Relaxed structures: P-6m2 WC(10-10) on Pnma Mg2SiO4(100)

10 cells of WC(10-10) on 3 of Mg2SiO4(100), with [1-210] along [010]; the film is strained by +2.2% and +0.4% in the plane and −0.7% along its normal. The learned potential PET-MAD placed the film on the substrate, for up to three pairs of terminations. DFT then relaxed up to 6 Å on each side of the interface, with the rest of the substrate held and the rest of the film rigid, and the same atoms of each slab alone.

The interface (50 C, 48 Mg, 96 O, 24 Si and 50 W atoms), relaxed in r2SCAN+rVV10:
268
Lattice="0 5.9408 0 -14.2181 0 0 0 0 46.08" pbc="T T F"
Mg -12.041 4.458 7.101
Mg -7.301 4.458 7.101
Mg -2.562 4.458 7.101
O -12.895 0.153 7.314
O -8.155 0.153 7.314
O -3.416 0.153 7.314
O -12.892 2.82 7.317
O -8.153 2.82 7.317
O -3.414 2.82 7.317
Si -12.243 1.486 7.989
Si -7.503 1.486 7.989
Si -2.764 1.486 7.989
O -10.654 1.486 8.147
O -5.915 1.486 8.147
O -1.175 1.486 8.147
O -10.751 4.456 8.492
O -6.012 4.456 8.492
O -1.272 4.456 8.492
Mg -9.515 0.046 8.977
Mg -4.775 0.046 8.977
Mg -0.036 0.046 8.977
Mg -9.514 2.926 8.977
Mg -4.774 2.926 8.977
Mg -0.035 2.926 8.977
O -12.95 1.485 9.508
O -8.211 1.485 9.508
O -3.471 1.485 9.508
O -13.103 4.456 9.892
O -8.364 4.456 9.892
O -3.624 4.456 9.892
Si -11.495 4.456 9.997
Si -6.756 4.456 9.997
Si -2.016 4.456 9.997
O -10.788 3.16 10.682
O -6.049 3.16 10.682
O -1.31 3.16 10.682
O -10.787 5.751 10.685
O -6.048 5.751 10.685
O -1.308 5.751 10.685
Mg -11.829 1.485 11.227
Mg -7.089 1.485 11.227
Mg -2.35 1.485 11.227
Mg -14.169 4.456 11.797
Mg -9.43 4.456 11.797
Mg -4.69 4.456 11.797
O -13.155 0.187 12.403
O -8.416 0.187 12.403
O -3.677 0.187 12.403
O -13.155 2.784 12.403
O -8.416 2.784 12.403
O -3.677 2.784 12.403
Si -13.871 1.485 13.106
O -10.747 1.485 13.131
Si -9.132 1.485 13.106
O -6.008 1.485 13.131
Si -4.392 1.485 13.106
O -1.268 1.485 13.131
O -10.532 4.456 13.508
O -5.793 4.456 13.508
O -1.053 4.456 13.508
Mg -11.848 0 14.058
Mg -7.109 0 14.058
Mg -2.37 0 14.058
Mg -11.848 2.97 14.058
Mg -7.109 2.97 14.058
Mg -2.37 2.97 14.058
O -13.165 1.485 14.607
O -8.425 1.485 14.607
O -3.686 1.485 14.607
O -12.95 4.456 14.984
Si -9.826 4.456 15.009
O -8.21 4.456 14.984
Si -5.087 4.456 15.009
O -3.471 4.456 14.984
Si -0.347 4.456 15.009
O -10.541 3.157 15.712
O -5.802 3.157 15.712
O -1.063 3.157 15.712
O -10.541 5.754 15.712
O -5.802 5.754 15.712
O -1.063 5.754 15.712
Mg -9.519 1.485 16.32
Mg -4.78 1.485 16.32
Mg -0.041 1.485 16.32
Mg -11.889 4.456 16.854
Mg -7.15 4.456 16.854
Mg -2.41 4.456 16.854
O -12.911 0.187 17.461
O -8.172 0.187 17.461
O -3.432 0.187 17.461
O -12.911 2.784 17.461
O -8.172 2.784 17.461
O -3.432 2.784 17.461
Si -12.196 1.485 18.164
O -10.58 1.485 18.189
Si -7.456 1.485 18.164
O -5.841 1.485 18.189
Si -2.717 1.485 18.164
O -1.101 1.485 18.189
O -10.795 4.456 18.566
O -6.056 4.456 18.566
O -1.316 4.456 18.566
Mg -9.479 0 19.116
Mg -4.739 0 19.116
Mg 0 0 19.116
Mg -9.479 2.97 19.116
Mg -4.739 2.97 19.116
Mg 0 2.97 19.116
O -12.902 1.485 19.665
O -8.162 1.485 19.665
O -3.423 1.485 19.665
O -13.117 4.456 20.042
O -8.377 4.456 20.042
O -3.638 4.456 20.042
Si -11.501 4.456 20.067
Si -6.762 4.456 20.067
Si -2.022 4.456 20.067
O -10.786 3.157 20.77
O -6.046 3.157 20.77
O -1.307 3.157 20.77
O -10.786 5.754 20.77
O -6.046 5.754 20.77
O -1.307 5.754 20.77
Mg -11.802 1.485 21.384
Mg -7.064 1.485 21.38
Mg -2.324 1.485 21.36
Mg -14.18 4.456 21.928
Mg -4.724 4.456 21.933
Mg -9.465 4.456 21.968
O -13.132 0.187 22.517
O -8.43 0.183 22.523
O -3.69 0.19 22.464
O -13.132 2.785 22.517
O -8.43 2.789 22.523
O -3.69 2.781 22.464
Si -13.853 1.486 23.189
Si -9.12 1.486 23.213
Si -4.392 1.486 23.163
O -1.245 1.486 23.241
O -6.002 1.486 23.269
O -10.729 1.486 23.356
O -1.078 4.456 23.624
O -5.847 4.456 23.679
O -10.568 4.456 23.787
Mg -2.398 3.007 24.138
Mg -2.398 5.905 24.138
Mg -7.118 3.006 24.238
Mg -7.118 5.907 24.239
Mg -11.898 3.011 24.265
Mg -11.897 5.901 24.266
O -3.624 1.486 24.639
O -13.15 1.486 24.71
O -8.361 1.486 24.703
O -3.5 4.456 24.964
O -13.042 4.456 25.09
O -8.26 4.456 25.123
Si -5.076 4.456 25.162
Si -0.425 4.456 25.157
Si -9.851 4.457 25.294
O -1.11 3.129 25.808
O -1.11 5.783 25.808
O -5.689 3.118 25.866
O -5.689 5.795 25.866
O -10.513 3.133 26.007
O -10.514 5.781 26.006
Mg -0.236 1.486 26.123
Mg -9.574 1.486 26.152
Mg -4.736 1.486 26.181
C -3.424 1.487 28.176
C -11.951 1.487 28.296
C -9.054 1.487 28.25
C -0.533 1.487 28.315
C -9.055 4.458 28.347
C -3.396 4.458 28.325
C -6.24 1.487 28.353
C -11.949 4.458 28.385
C -0.554 4.458 28.42
C -6.248 4.458 28.45
W -10.506 0.005 28.849
W -10.506 2.97 28.848
W -13.347 0.01 28.94
W -7.666 0.013 28.93
W -4.814 0.004 28.912
W -1.983 0.016 28.874
W -13.347 2.964 28.94
W -7.666 2.961 28.93
W -4.814 2.97 28.912
W -1.983 2.959 28.874
C -6.241 0 30.633
C -0.559 0.001 30.622
C -11.921 2.977 30.613
C -9.092 2.976 30.603
C -6.241 2.975 30.633
C -3.393 2.977 30.595
C -0.559 2.974 30.622
C -11.921 5.938 30.613
C -9.092 5.939 30.603
C -3.393 5.939 30.595
W -13.35 1.487 31.431
W -10.506 1.487 31.411
W -7.666 1.487 31.428
W -4.815 1.487 31.424
W -1.977 1.487 31.415
W -13.349 4.458 31.434
W -10.506 4.458 31.421
W -7.666 4.458 31.435
W -4.817 4.458 31.43
W -1.978 4.458 31.426
C -11.928 1.488 33.099
C -9.085 1.488 33.099
C -6.241 1.488 33.099
C -3.398 1.488 33.099
C -0.554 1.488 33.099
C -11.928 4.458 33.099
C -9.085 4.458 33.099
C -6.241 4.458 33.099
C -3.398 4.458 33.099
C -0.554 4.458 33.099
W -13.35 0.002 33.925
W -10.507 0.002 33.925
W -7.663 0.002 33.925
W -4.82 0.002 33.925
W -1.976 0.002 33.925
W -13.35 2.973 33.925
W -10.507 2.973 33.925
W -7.663 2.973 33.925
W -4.82 2.973 33.925
W -1.976 2.973 33.925
C -11.933 0.003 35.593
C -9.089 0.003 35.593
C -6.246 0.003 35.593
C -3.402 0.003 35.593
C -0.558 0.003 35.593
C -11.933 2.973 35.593
C -9.089 2.973 35.593
C -6.246 2.973 35.593
C -3.402 2.973 35.593
C -0.558 2.973 35.593
W -13.352 1.487 36.438
W -10.508 1.487 36.438
W -7.665 1.487 36.438
W -4.821 1.487 36.438
W -1.978 1.487 36.438
W -13.352 4.458 36.438
W -10.508 4.458 36.438
W -7.665 4.458 36.438
W -4.821 4.458 36.438
W -1.978 4.458 36.438
C -11.932 1.487 38.143
C -9.089 1.487 38.143
C -6.245 1.487 38.143
C -3.401 1.487 38.143
C -0.558 1.487 38.143
C -11.932 4.457 38.143
C -9.089 4.457 38.143
C -6.245 4.457 38.143
C -3.401 4.457 38.143
C -0.558 4.457 38.143
W -13.353 0.001 38.838
W -10.51 0.001 38.838
W -7.666 0.001 38.838
W -4.822 0.001 38.838
W -1.979 0.001 38.838
W -13.353 2.971 38.838
W -10.51 2.971 38.838
W -7.666 2.971 38.838
W -4.822 2.971 38.838
W -1.979 2.971 38.838

The strained slab of P-6m2 WC(10-10) alone (50 C and 50 W atoms), relaxed in r2SCAN+rVV10:
100
Lattice="0 5.9408 0 -14.2181 0 0 0 0 24" pbc="T T F"
C -11.939 1.491 6.75
C -6.252 1.491 6.749
C -0.565 1.491 6.75
C -9.096 4.462 6.749
C -3.408 4.462 6.749
C -0.565 4.462 6.75
C -9.095 1.491 6.75
C -3.408 1.491 6.75
C -11.939 4.462 6.75
C -6.252 4.462 6.751
W -13.361 0.006 7.325
W -10.517 0.006 7.325
W -7.674 0.006 7.325
W -4.83 0.006 7.325
W -1.987 0.006 7.325
W -13.361 2.977 7.325
W -10.517 2.977 7.325
W -7.674 2.977 7.325
W -4.83 2.977 7.325
W -1.987 2.977 7.325
C -11.939 0.006 9.033
C -9.096 0.006 9.033
C -6.252 0.006 9.033
C -3.408 0.006 9.033
C -0.565 0.006 9.033
C -11.939 2.977 9.033
C -9.096 2.977 9.033
C -6.252 2.977 9.033
C -3.408 2.977 9.033
C -0.565 2.977 9.033
W -13.361 1.492 9.845
W -10.518 1.492 9.845
W -7.674 1.492 9.845
W -4.83 1.492 9.845
W -1.987 1.492 9.845
W -13.361 4.462 9.845
W -10.518 4.462 9.845
W -7.674 4.462 9.845
W -4.83 4.462 9.845
W -1.987 4.462 9.845
C -11.94 1.492 11.517
C -9.096 1.492 11.517
C -6.252 1.492 11.517
C -3.409 1.492 11.517
C -0.565 1.492 11.517
C -11.94 4.462 11.517
C -9.096 4.462 11.517
C -6.252 4.462 11.517
C -3.409 4.462 11.517
C -0.565 4.462 11.517
W -13.361 0.006 12.343
W -10.518 0.006 12.343
W -7.674 0.006 12.343
W -4.831 0.006 12.343
W -1.987 0.006 12.343
W -13.361 2.977 12.343
W -10.518 2.977 12.343
W -7.674 2.977 12.343
W -4.831 2.977 12.343
W -1.987 2.977 12.343
C -11.944 0.007 14.011
C -9.1 0.007 14.011
C -6.257 0.007 14.011
C -3.413 0.007 14.011
C -0.57 0.007 14.011
C -11.944 2.977 14.011
C -9.1 2.977 14.011
C -6.257 2.977 14.011
C -3.413 2.977 14.011
C -0.57 2.977 14.011
W -13.363 1.491 14.856
W -10.519 1.491 14.856
W -7.676 1.491 14.856
W -4.832 1.491 14.856
W -1.989 1.491 14.856
W -13.363 4.462 14.856
W -10.519 4.462 14.856
W -7.676 4.462 14.856
W -4.832 4.462 14.856
W -1.989 4.462 14.856
C -11.944 1.491 16.561
C -9.1 1.491 16.561
C -6.256 1.491 16.561
C -3.413 1.491 16.561
C -0.569 1.491 16.561
C -11.944 4.461 16.561
C -9.1 4.461 16.561
C -6.256 4.461 16.561
C -3.413 4.461 16.561
C -0.569 4.461 16.561
W -13.364 0.005 17.257
W -10.521 0.005 17.257
W -7.677 0.005 17.257
W -4.834 0.005 17.257
W -1.99 0.005 17.257
W -13.364 2.975 17.257
W -10.521 2.975 17.257
W -7.677 2.975 17.257
W -4.834 2.975 17.257
W -1.99 2.975 17.257
